Relaxed surfaces of IrAl3 (P63/mmc)

Miller indices refer to the conventional cell with roughly a = 4.3 Å, c = 7.7 Å. A slab's termination, or an adsorbate's site, needn't be the most stable one. Unless it was free, the lattice is the bulk crystal's, which may come from another functional.

A (10-10) slab (18 Al and 6 Ir atoms), relaxed in r2SCAN:
24
Lattice="4.2707 0 0 0 7.7441 0 0 0 25.4156" pbc="T T F"
Al 0 1.936 7.225
Ir 2.135 1.936 8.423
Al 2.135 4.506 8.45
Al 2.135 7.111 8.45
Al 0 0.605 9.601
Al 0 3.267 9.601
Ir 0 5.808 9.665
Al 2.135 1.936 10.853
Al 2.135 5.808 10.867
Ir 0 1.936 12.099
Al 0 4.491 12.068
Al 0 7.126 12.068
Al 2.135 0.618 13.348
Al 2.135 3.254 13.348
Ir 2.135 5.808 13.317
Al 0 1.936 14.549
Al 0 5.808 14.563
Ir 2.135 1.936 15.75
Al 2.135 4.477 15.814
Al 2.135 7.139 15.814
Al 0 0.633 16.965
Al 0 3.239 16.965
Ir 0 5.808 16.992
Al 2.135 5.808 18.191

A (10-10) slab with CO added as an adsorbate (36 Al, 1 C, 12 Ir and 1 O atoms), relaxed in r2SCAN with the first 24 atoms held:
50
Lattice="-8.5414 0 0 -4.2707 -7.7441 0 0 0 25.4156" pbc="T T F"
Al -8.541 -5.808 5.975
Al -4.271 -5.808 5.975
Ir -10.677 -5.808 7.173
Ir -6.406 -5.808 7.173
Al -6.406 -3.239 7.2
Al -2.135 -3.239 7.2
Al -6.406 -0.633 7.2
Al -2.135 -0.633 7.2
Al -8.541 -7.139 8.351
Al -4.271 -7.139 8.351
Al -8.541 -4.477 8.351
Al -4.271 -4.477 8.351
Ir -8.541 -1.936 8.415
Ir -4.271 -1.936 8.415
Al -10.677 -5.808 9.603
Al -6.406 -5.808 9.603
Al -6.406 -1.936 9.617
Al -2.135 -1.936 9.617
Ir -8.541 -5.808 10.849
Ir -4.271 -5.808 10.849
Al -8.541 -3.254 10.818
Al -4.271 -3.254 10.818
Al -8.541 -0.618 10.818
Al -4.271 -0.618 10.818
Al -10.677 -7.113 12.065
Al -6.406 -7.121 12.086
Al -10.677 -4.487 12.1
Al -6.406 -4.476 12.128
Ir -6.406 -1.923 12.056
Ir -2.135 -1.938 12.054
Al -8.54 -5.817 13.301
Al -4.272 -5.817 13.301
Al -8.54 -1.961 13.296
Al -4.272 -1.961 13.296
Ir -10.677 -5.81 14.511
Ir -6.406 -5.808 14.522
Al -6.406 -0.61 14.486
Al -2.135 -0.617 14.546
Al -2.135 -3.262 14.573
Al -6.406 -3.258 14.663
Al -8.537 -7.134 15.701
Al -4.275 -7.134 15.701
Al -8.55 -4.505 15.7
Al -4.262 -4.505 15.7
Ir -8.546 -1.944 15.715
Ir -4.266 -1.944 15.715
Al -2.135 -1.907 16.941
Al -6.406 -1.678 16.949
C -6.406 -0.148 18.339
O -10.677 -7.323 19.327

A (10-10) slab with CO added as an adsorbate (36 Al, 1 C, 12 Ir and 1 O atoms), relaxed in r2SCAN with the first 24 atoms held:
50
Lattice="-8.5414 0 0 -4.2707 -7.7441 0 0 0 25.4156" pbc="T T F"
Al -8.541 -5.808 5.975
Al -4.271 -5.808 5.975
Ir -10.677 -5.808 7.173
Ir -6.406 -5.808 7.173
Al -6.406 -3.239 7.2
Al -2.135 -3.239 7.2
Al -6.406 -0.633 7.2
Al -2.135 -0.633 7.2
Al -8.541 -7.139 8.351
Al -4.271 -7.139 8.351
Al -8.541 -4.477 8.351
Al -4.271 -4.477 8.351
Ir -8.541 -1.936 8.415
Ir -4.271 -1.936 8.415
Al -10.677 -5.808 9.603
Al -6.406 -5.808 9.603
Al -6.406 -1.936 9.617
Al -2.135 -1.936 9.617
Ir -8.541 -5.808 10.849
Ir -4.271 -5.808 10.849
Al -8.541 -3.254 10.818
Al -4.271 -3.254 10.818
Al -8.541 -0.618 10.818
Al -4.271 -0.618 10.818
Al -10.682 -7.125 12.09
Al -6.401 -7.125 12.09
Al -10.677 -4.492 12.097
Al -6.407 -4.492 12.097
Ir -6.405 -1.937 12.06
Ir -2.137 -1.937 12.06
Al -8.542 -5.811 13.305
Al -4.271 -5.797 13.299
Al -4.271 -1.95 13.295
Al -8.542 -1.927 13.298
Ir -10.688 -5.813 14.524
Ir -6.396 -5.813 14.523
Al -6.386 -0.622 14.547
Al -2.157 -0.622 14.547
Al -6.411 -3.272 14.572
Al -2.132 -3.272 14.572
Al -4.271 -7.169 15.629
Al -8.543 -7.112 15.721
Al -8.543 -4.512 15.719
Ir -8.542 -1.955 15.722
Ir -4.271 -1.924 15.722
Al -4.271 -4.5 15.762
Al -6.411 -1.926 16.928
Al -2.131 -1.926 16.928
C -4.281 -5.185 17.649
O -4.287 -5.579 18.725

A (10-10) slab with CO added as an adsorbate (36 Al, 1 C, 12 Ir and 1 O atoms), relaxed in r2SCAN with the first 24 atoms held:
50
Lattice="-8.5414 0 0 -4.2707 -7.7441 0 0 0 25.4156" pbc="T T F"
Al -8.541 -5.808 5.975
Al -4.271 -5.808 5.975
Ir -10.677 -5.808 7.173
Ir -6.406 -5.808 7.173
Al -6.406 -3.239 7.2
Al -2.135 -3.239 7.2
Al -6.406 -0.633 7.2
Al -2.135 -0.633 7.2
Al -8.541 -7.139 8.351
Al -4.271 -7.139 8.351
Al -8.541 -4.477 8.351
Al -4.271 -4.477 8.351
Ir -8.541 -1.936 8.415
Ir -4.271 -1.936 8.415
Al -10.677 -5.808 9.603
Al -6.406 -5.808 9.603
Al -6.406 -1.936 9.617
Al -2.135 -1.936 9.617
Ir -8.541 -5.808 10.849
Ir -4.271 -5.808 10.849
Al -8.541 -3.254 10.818
Al -4.271 -3.254 10.818
Al -8.541 -0.618 10.818
Al -4.271 -0.618 10.818
Ir -6.406 -1.936 12.048
Ir -2.136 -1.936 12.048
Al -10.67 -7.122 12.099
Al -6.412 -7.122 12.099
Al -10.67 -4.494 12.099
Al -6.412 -4.494 12.099
Al -8.541 -5.808 13.344
Al -4.27 -5.808 13.286
Al -8.542 -1.947 13.299
Al -4.271 -1.925 13.299
Ir -10.685 -5.808 14.487
Ir -6.395 -5.808 14.485
Al -6.405 -3.27 14.56
Al -2.137 -3.269 14.559
Al -6.408 -0.603 14.559
Al -2.135 -0.602 14.56
Al -4.27 -7.102 15.714
Al -4.27 -4.514 15.714
Ir -4.272 -1.975 15.724
Ir -8.542 -1.897 15.724
Al -8.543 -7.162 15.788
Al -8.543 -4.454 15.788
Al -6.408 -1.937 16.926
Al -2.137 -1.935 16.926
C -8.524 -5.808 17.371
O -8.507 -5.808 18.551
